Relaxed structures from a DFT study of interstitial La at the Lomer edge dislocation in Si (Fd-3m)

They can include metastable forms and reference structures, such as a clean host or a free molecule. Learned potentials proposed many of the starting structures, and made any amorphous part.

The defect in the dipole's cell (LaSi560, charge +2, net moment 1 μB), relaxed in r2SCAN:
561
Lattice="19.118 -19.3038 -1.9265 19.1181 19.3038 1.9234 0 0 15.3992" pbc="T T T"
Si 19.209 -17.249 -0.002
Si 21.224 -15.864 -0.002
Si 17.409 -15.831 -0.002
Si 15.894 -11.678 -0.001
Si 19.63 -11.739 -0.002
Si 23.469 -11.734 -0.003
Si 12.128 -11.549 -0.001
Si 25.45 -10.373 -0.004
Si 10.195 -10.286 -0.001
Si 14.053 -10.289 -0.001
Si 17.785 -10.318 -0.002
Si 21.553 -10.346 -0.003
Si 8.277 -6.472 -0.001
Si 12.115 -6.471 -0.002
Si 15.822 -6.311 -0.002
Si 19.521 -6.198 -0.004
Si 23.383 -6.176 -0.006
Si 27.349 -6.053 0.003
Si 31.325 -6.096 -0.025
Si 10.195 -5.237 -0.001
Si 6.496 -5.022 -0.001
Si 13.896 -5.022 -0.002
Si 17.57 -4.814 -0.002
Si 21.381 -4.807 -0.003
Si 25.275 -4.75 -0.011
Si 33.372 -4.768 -0.02
Si 29.371 -4.671 -0.049
Si 9.003 -1.244 -0.002
Si 11.383 -1.245 -0.001
Si 5.419 -0.764 -0.001
Si 14.965 -0.764 -0.003
Si 1.554 -0.71 -0.003
Si 18.828 -0.707 -0.004
Si 22.686 -0.664 -0.01
Si 35.928 -0.672 -0.01
Si 26.533 -0.487 -0.035
Si 32.011 -0.549 -0.019
Si 18.866 -18.588 1.926
Si 17.586 -14.481 1.926
Si 21.399 -14.495 1.923
Si 19.538 -13.104 1.924
Si 23.399 -13.135 1.923
Si 15.832 -12.991 1.923
Si 10.196 -9.008 1.924
Si 14.05 -9.007 1.924
Si 17.781 -8.984 1.923
Si 21.548 -8.956 1.923
Si 25.446 -8.941 1.922
Si 29.319 -8.94 1.922
Si 8.264 -7.744 1.924
Si 12.127 -7.744 1.924
Si 15.894 -7.621 1.923
Si 19.625 -7.562 1.923
Si 23.468 -7.573 1.922
Si 27.379 -7.501 1.922
Si 10.193 -3.993 1.924
Si 6.592 -3.723 1.924
Si 13.794 -3.724 1.924
Si 17.357 -3.462 1.923
Si 21.143 -3.442 1.923
Si 24.975 -3.387 1.922
Si 29.543 -3.38 1.923
Si 33.646 -3.412 1.922
Si 8.508 -2.476 1.924
Si 11.877 -2.477 1.924
Si 5.003 -2.096 1.925
Si 15.382 -2.095 1.923
Si 19.153 -2.049 1.923
Si 22.955 -2.016 1.923
Si 31.8 -1.999 1.922
Si 35.661 -2.024 1.922
Si 26.702 -1.85 1.922
La 29.227 -0.494 1.922
Si 7.941 1.895 1.924
Si 12.443 1.895 1.924
Si 3.944 2.022 1.924
Si 16.44 2.023 1.923
Si 20.291 2.059 1.923
Si 24.061 2.129 1.923
Si 34.543 2.11 1.922
Si 27.612 2.521 1.922
Si 31 2.499 1.922
Si 10.192 3.111 1.924
Si 6.048 3.344 1.924
Si 14.337 3.343 1.924
Si 18.278 3.441 1.923
Si 22.083 3.486 1.923
Si 25.667 3.741 1.923
Si 32.943 3.728 1.922
Si 29.314 4.017 1.922
Si 8.258 7.48 1.924
Si 12.133 7.477 1.923
Si 16.041 7.563 1.923
Si 19.877 7.567 1.923
Si 23.611 7.63 1.923
Si 27.38 7.755 1.923
Si 10.197 8.919 1.922
Si 14.063 8.922 1.921
Si 17.954 8.956 1.923
Si 21.721 8.988 1.923
Si 25.455 9.015 1.923
Si 23.689 12.993 1.922
Si 16.143 13.117 1.917
Si 19.994 13.103 1.921
Si 18.134 14.492 1.92
Si 21.94 14.488 1.923
Si 21.224 -15.864 3.849
Si 15.894 -11.679 3.849
Si 19.63 -11.738 3.849
Si 23.469 -11.734 3.848
Si 25.45 -10.373 3.849
Si 10.195 -10.287 3.85
Si 14.054 -10.289 3.849
Si 17.785 -10.319 3.848
Si 21.553 -10.346 3.848
Si 8.277 -6.471 3.85
Si 12.115 -6.471 3.849
Si 15.822 -6.31 3.849
Si 19.521 -6.197 3.849
Si 27.349 -6.052 3.842
Si 10.195 -5.236 3.849
Si 6.496 -5.021 3.849
Si 13.896 -5.022 3.849
Si 17.571 -4.814 3.848
Si 21.381 -4.806 3.848
Si 9.003 -1.244 3.849
Si 11.383 -1.245 3.85
Si 14.965 -0.764 3.849
Si 7.55 0.547 3.85
Si 12.835 0.547 3.849
Si 16.77 0.672 3.85
Si 34.134 0.785 3.848
Si 10.193 4.57 3.849
Si 6.171 4.74 3.849
Si 14.215 4.738 3.849
Si 18.107 4.808 3.849
Si 33.016 5.03 3.849
Si 8.233 6.034 3.849
Si 12.155 6.032 3.849
Si 16.107 6.164 3.849
Si 19.963 6.205 3.85
Si 23.67 6.32 3.848
Si 27.387 6.484 3.849
Si 31.238 6.483 3.849
Si 17.965 10.343 3.849
Si 21.728 10.321 3.848
Si 25.459 10.297 3.848
Si 14.073 10.351 3.849
Si 16.047 11.725 3.849
Si 19.885 11.741 3.849
Si 23.616 11.683 3.848
Si 12.148 11.793 3.849
Si 22.146 15.841 3.848
Si 18.358 15.853 3.849
Si 20.346 17.252 3.848
Si 19.21 -17.248 3.851
Si 17.405 -15.836 3.85
Si 12.129 -11.548 3.852
Si 23.383 -6.176 3.851
Si 31.325 -6.096 3.87
Si 25.275 -4.75 3.855
Si 33.372 -4.768 3.865
Si 29.372 -4.671 3.894
Si 5.419 -0.764 3.851
Si 1.554 -0.71 3.852
Si 18.827 -0.707 3.851
Si 22.686 -0.664 3.856
Si 35.928 -0.672 3.853
Si 26.533 -0.487 3.88
Si 32.011 -0.549 3.864
Si 3.613 0.67 3.85
Si 20.632 0.719 3.851
Si 24.448 0.829 3.87
Si 28.04 1.335 3.928
Si 30.546 1.308 3.917
Si 21.913 4.832 3.853
Si 25.603 5.038 3.852
Si 29.313 5.258 3.852
Si 18.86 -18.593 5.774
Si 17.587 -14.482 5.776
Si 21.4 -14.495 5.774
Si 19.538 -13.104 5.774
Si 23.4 -13.135 5.773
Si 15.835 -12.988 5.775
Si 10.196 -9.007 5.774
Si 14.051 -9.006 5.773
Si 17.781 -8.984 5.773
Si 21.547 -8.957 5.774
Si 25.447 -8.938 5.773
Si 29.317 -8.934 5.773
Si 8.264 -7.744 5.774
Si 12.127 -7.744 5.774
Si 15.894 -7.621 5.774
Si 19.624 -7.563 5.774
Si 23.465 -7.574 5.776
Si 27.375 -7.49 5.774
Si 10.194 -3.992 5.774
Si 6.587 -3.722 5.774
Si 13.802 -3.722 5.774
Si 17.38 -3.46 5.773
Si 21.201 -3.437 5.773
Si 25.144 -3.342 5.77
Si 33.485 -3.349 5.774
Si 29.319 -3.121 5.757
Si 8.506 -2.476 5.774
Si 11.882 -2.477 5.774
Si 4.992 -2.097 5.775
Si 15.395 -2.096 5.773
Si 19.187 -2.051 5.774
Si 23.039 -2.019 5.775
Si 35.585 -2.024 5.776
Si 27.036 -1.891 5.761
Si 31.579 -1.909 5.778
Si 7.942 1.896 5.775
Si 12.443 1.895 5.775
Si 3.945 2.022 5.775
Si 16.439 2.022 5.775
Si 20.29 2.059 5.778
Si 24.058 2.13 5.802
Si 34.538 2.104 5.783
Si 31.011 2.514 5.849
Si 10.192 3.111 5.775
Si 6.048 3.344 5.774
Si 14.336 3.343 5.775
Si 18.278 3.44 5.775
Si 22.082 3.486 5.784
Si 25.661 3.747 5.784
Si 32.948 3.734 5.777
Si 29.313 4.018 5.78
Si 8.258 7.48 5.774
Si 12.133 7.477 5.775
Si 16.041 7.563 5.775
Si 19.877 7.568 5.776
Si 23.612 7.63 5.774
Si 27.381 7.756 5.776
Si 10.197 8.919 5.776
Si 14.063 8.922 5.777
Si 17.954 8.956 5.776
Si 21.721 8.988 5.773
Si 25.455 9.015 5.773
Si 23.689 12.994 5.773
Si 16.142 13.117 5.781
Si 19.993 13.104 5.775
Si 18.134 14.493 5.776
Si 21.94 14.489 5.774
Si 27.6 2.534 5.863
Si 19.208 -17.249 7.698
Si 21.223 -15.866 7.697
Si 17.4 -15.842 7.697
Si 15.898 -11.675 7.699
Si 19.631 -11.738 7.698
Si 23.47 -11.733 7.698
Si 12.131 -11.545 7.699
Si 25.45 -10.37 7.699
Si 10.196 -10.286 7.699
Si 14.056 -10.287 7.699
Si 17.787 -10.316 7.699
Si 21.553 -10.345 7.699
Si 8.275 -6.47 7.699
Si 12.115 -6.47 7.699
Si 15.824 -6.309 7.698
Si 19.525 -6.195 7.698
Si 23.391 -6.166 7.696
Si 27.348 -6.036 7.694
Si 31.281 -6.042 7.695
Si 10.195 -5.236 7.699
Si 6.493 -5.021 7.699
Si 13.897 -5.022 7.699
Si 17.575 -4.814 7.698
Si 21.389 -4.807 7.698
Si 25.285 -4.74 7.696
Si 33.343 -4.747 7.699
Si 29.314 -4.576 7.696
Si 9.004 -1.244 7.699
Si 11.384 -1.245 7.699
Si 5.417 -0.765 7.7
Si 14.97 -0.765 7.698
Si 1.55 -0.71 7.7
Si 18.838 -0.71 7.699
Si 22.706 -0.668 7.7
Si 35.917 -0.67 7.699
Si 31.977 -0.551 7.7
Si 26.644 -0.548 7.697
Si 7.549 0.546 7.699
Si 12.838 0.546 7.699
Si 3.611 0.669 7.7
Si 16.776 0.669 7.699
Si 20.645 0.712 7.698
Si 24.509 0.77 7.701
Si 34.11 0.762 7.7
Si 28.119 1.225 7.722
Si 30.499 1.221 7.72
Si 10.193 4.571 7.7
Si 6.172 4.741 7.699
Si 14.215 4.739 7.7
Si 18.106 4.808 7.701
Si 21.911 4.833 7.708
Si 25.596 5.043 7.71
Si 33.024 5.033 7.705
Si 29.314 5.259 7.709
Si 8.233 6.034 7.7
Si 12.154 6.032 7.7
Si 16.106 6.165 7.701
Si 19.962 6.206 7.703
Si 23.666 6.323 7.702
Si 27.387 6.482 7.7
Si 31.241 6.481 7.7
Si 14.078 10.344 7.71
Si 17.965 10.343 7.702
Si 21.729 10.322 7.698
Si 25.459 10.299 7.698
Si 16.049 11.722 7.706
Si 19.885 11.741 7.7
Si 23.616 11.684 7.698
Si 12.158 11.784 7.718
Si 22.127 15.843 7.699
Si 18.307 15.864 7.7
Si 20.319 17.251 7.699
Si 18.86 -18.593 9.622
Si 17.586 -14.483 9.62
Si 21.4 -14.495 9.622
Si 19.538 -13.106 9.622
Si 23.399 -13.135 9.622
Si 15.835 -12.989 9.621
Si 10.196 -9.006 9.624
Si 14.051 -9.005 9.624
Si 17.782 -8.983 9.624
Si 21.551 -8.953 9.622
Si 25.448 -8.933 9.622
Si 29.313 -8.928 9.622
Si 8.263 -7.743 9.624
Si 12.127 -7.743 9.624
Si 15.895 -7.62 9.624
Si 19.627 -7.561 9.623
Si 23.47 -7.567 9.622
Si 27.377 -7.483 9.622
Si 10.194 -3.991 9.624
Si 6.586 -3.721 9.624
Si 13.803 -3.722 9.623
Si 17.383 -3.46 9.623
Si 21.206 -3.437 9.622
Si 25.153 -3.344 9.622
Si 33.474 -3.348 9.622
Si 29.314 -3.112 9.622
Si 8.506 -2.476 9.623
Si 11.882 -2.477 9.624
Si 4.991 -2.097 9.624
Si 15.397 -2.097 9.623
Si 19.191 -2.052 9.623
Si 23.047 -2.022 9.622
Si 35.578 -2.024 9.621
Si 27.05 -1.901 9.622
Si 31.574 -1.907 9.622
Si 7.941 1.895 9.624
Si 12.445 1.894 9.624
Si 3.944 2.021 9.624
Si 16.443 2.021 9.623
Si 20.298 2.055 9.622
Si 24.089 2.104 9.623
Si 34.532 2.099 9.621
Si 27.615 2.488 9.622
Si 31.005 2.482 9.622
Si 10.193 3.109 9.624
Si 6.048 3.343 9.624
Si 14.338 3.341 9.624
Si 18.284 3.436 9.623
Si 22.102 3.467 9.623
Si 25.688 3.724 9.622
Si 32.933 3.719 9.622
Si 29.312 3.992 9.622
Si 8.258 7.482 9.625
Si 12.131 7.479 9.625
Si 16.041 7.562 9.629
Si 19.873 7.572 9.625
Si 23.607 7.637 9.623
Si 27.38 7.759 9.623
Si 10.194 8.923 9.625
Si 14.064 8.92 9.632
Si 17.952 8.958 9.627
Si 21.718 8.992 9.624
Si 25.454 9.018 9.623
Si 23.685 12.995 9.623
Si 16.119 13.133 9.624
Si 19.983 13.108 9.624
Si 18.119 14.495 9.624
Si 21.933 14.489 9.623
Si 19.21 -17.249 11.545
Si 21.224 -15.865 11.546
Si 17.405 -15.836 11.545
Si 15.894 -11.679 11.547
Si 19.63 -11.739 11.546
Si 23.47 -11.733 11.546
Si 12.128 -11.549 11.545
Si 25.45 -10.37 11.545
Si 10.195 -10.287 11.548
Si 14.053 -10.289 11.547
Si 17.785 -10.319 11.548
Si 21.553 -10.346 11.545
Si 8.275 -6.47 11.549
Si 12.115 -6.47 11.548
Si 15.824 -6.309 11.548
Si 19.525 -6.195 11.547
Si 23.391 -6.166 11.548
Si 27.348 -6.036 11.55
Si 31.282 -6.042 11.549
Si 10.195 -5.236 11.549
Si 6.493 -5.021 11.549
Si 13.897 -5.022 11.548
Si 17.575 -4.814 11.548
Si 21.389 -4.807 11.547
Si 25.286 -4.74 11.548
Si 33.343 -4.747 11.545
Si 29.314 -4.576 11.548
Si 9.004 -1.244 11.548
Si 11.384 -1.245 11.549
Si 5.417 -0.765 11.549
Si 14.97 -0.765 11.547
Si 1.55 -0.71 11.548
Si 18.838 -0.71 11.547
Si 22.706 -0.667 11.545
Si 35.917 -0.67 11.544
Si 31.977 -0.551 11.543
Si 26.644 -0.548 11.548
Si 7.549 0.546 11.549
Si 12.838 0.546 11.548
Si 3.611 0.669 11.549
Si 16.776 0.669 11.547
Si 20.645 0.712 11.546
Si 24.509 0.77 11.544
Si 34.11 0.762 11.543
Si 28.119 1.225 11.522
Si 30.499 1.221 11.524
Si 10.193 4.57 11.548
Si 6.171 4.74 11.548
Si 14.215 4.738 11.548
Si 18.109 4.804 11.547
Si 21.912 4.832 11.539
Si 25.597 5.042 11.535
Si 33.024 5.032 11.538
Si 29.314 5.258 11.534
Si 8.233 6.034 11.548
Si 12.153 6.032 11.548
Si 16.111 6.158 11.548
Si 19.963 6.204 11.544
Si 23.667 6.322 11.543
Si 27.387 6.482 11.544
Si 31.241 6.481 11.544
Si 17.957 10.35 11.549
Si 21.725 10.325 11.549
Si 25.458 10.3 11.548
Si 14.062 10.366 11.549
Si 16.039 11.733 11.549
Si 19.88 11.744 11.549
Si 23.614 11.685 11.548
Si 12.133 11.818 11.549
Si 22.124 15.844 11.548
Si 18.301 15.865 11.548
Si 20.316 17.25 11.548
Si 24.059 2.13 13.444
Si 27.601 2.533 13.381
Si 31.011 2.515 13.396
Si 18.865 -18.588 13.47
Si 17.586 -14.481 13.47
Si 21.399 -14.495 13.471
Si 19.538 -13.103 13.471
Si 23.399 -13.135 13.471
Si 15.831 -12.991 13.474
Si 10.196 -9.008 13.473
Si 14.05 -9.007 13.472
Si 17.78 -8.984 13.472
Si 21.547 -8.958 13.47
Si 25.447 -8.938 13.471
Si 29.317 -8.934 13.471
Si 8.264 -7.744 13.473
Si 12.127 -7.744 13.473
Si 15.893 -7.621 13.472
Si 19.624 -7.563 13.471
Si 23.465 -7.574 13.468
Si 27.375 -7.49 13.47
Si 10.194 -3.991 13.474
Si 6.587 -3.722 13.474
Si 13.802 -3.722 13.473
Si 17.38 -3.459 13.472
Si 21.201 -3.437 13.472
Si 25.144 -3.342 13.474
Si 33.485 -3.349 13.471
Si 29.319 -3.121 13.487
Si 8.506 -2.476 13.473
Si 11.882 -2.477 13.474
Si 4.992 -2.097 13.474
Si 15.395 -2.096 13.472
Si 19.187 -2.051 13.472
Si 23.039 -2.018 13.47
Si 35.584 -2.024 13.467
Si 27.036 -1.891 13.483
Si 31.579 -1.909 13.466
Si 7.941 1.895 13.473
Si 12.443 1.894 13.473
Si 3.945 2.022 13.473
Si 16.439 2.022 13.471
Si 20.291 2.057 13.469
Si 34.538 2.103 13.46
Si 10.192 3.11 13.473
Si 6.048 3.344 13.473
Si 14.336 3.342 13.473
Si 18.279 3.438 13.472
Si 22.083 3.485 13.463
Si 25.662 3.747 13.461
Si 32.948 3.734 13.466
Si 29.313 4.018 13.464
Si 8.258 7.481 13.472
Si 12.131 7.479 13.472
Si 16.043 7.561 13.468
Si 19.877 7.567 13.469
Si 23.612 7.629 13.47
Si 27.381 7.756 13.469
Si 10.195 8.923 13.472
Si 14.065 8.919 13.465
Si 17.955 8.955 13.47
Si 21.722 8.987 13.472
Si 25.455 9.015 13.471
Si 23.685 12.996 13.473
Si 16.119 13.133 13.474
Si 19.983 13.109 13.473
Si 18.118 14.496 13.473
Si 21.933 14.489 13.473
Si 28.041 1.335 15.316
Si 30.547 1.308 15.327
Si 7.549 0.547 15.398
Si 12.835 0.547 15.398
Si 3.613 0.67 15.398
Si 16.77 0.672 15.396
Si 20.633 0.719 15.395
Si 24.449 0.828 15.376
Si 34.134 0.785 15.395
Si 10.193 4.57 15.398
Si 6.171 4.74 15.398
Si 14.215 4.738 15.397
Si 18.106 4.808 15.396
Si 21.913 4.832 15.393
Si 25.603 5.038 15.393
Si 33.016 5.03 15.395
Si 29.313 5.258 15.392
Si 8.233 6.034 15.397
Si 12.154 6.032 15.397
Si 16.107 6.165 15.396
Si 19.963 6.205 15.396
Si 23.67 6.32 15.397
Si 27.387 6.484 15.395
Si 31.238 6.483 15.395
Si 14.078 10.344 15.387
Si 17.966 10.341 15.395
Si 21.729 10.321 15.396
Si 25.459 10.297 15.396
Si 16.049 11.721 15.391
Si 19.886 11.74 15.396
Si 23.616 11.683 15.396
Si 12.158 11.784 15.379
Si 22.127 15.844 15.397
Si 18.307 15.865 15.397
Si 20.319 17.251 15.396
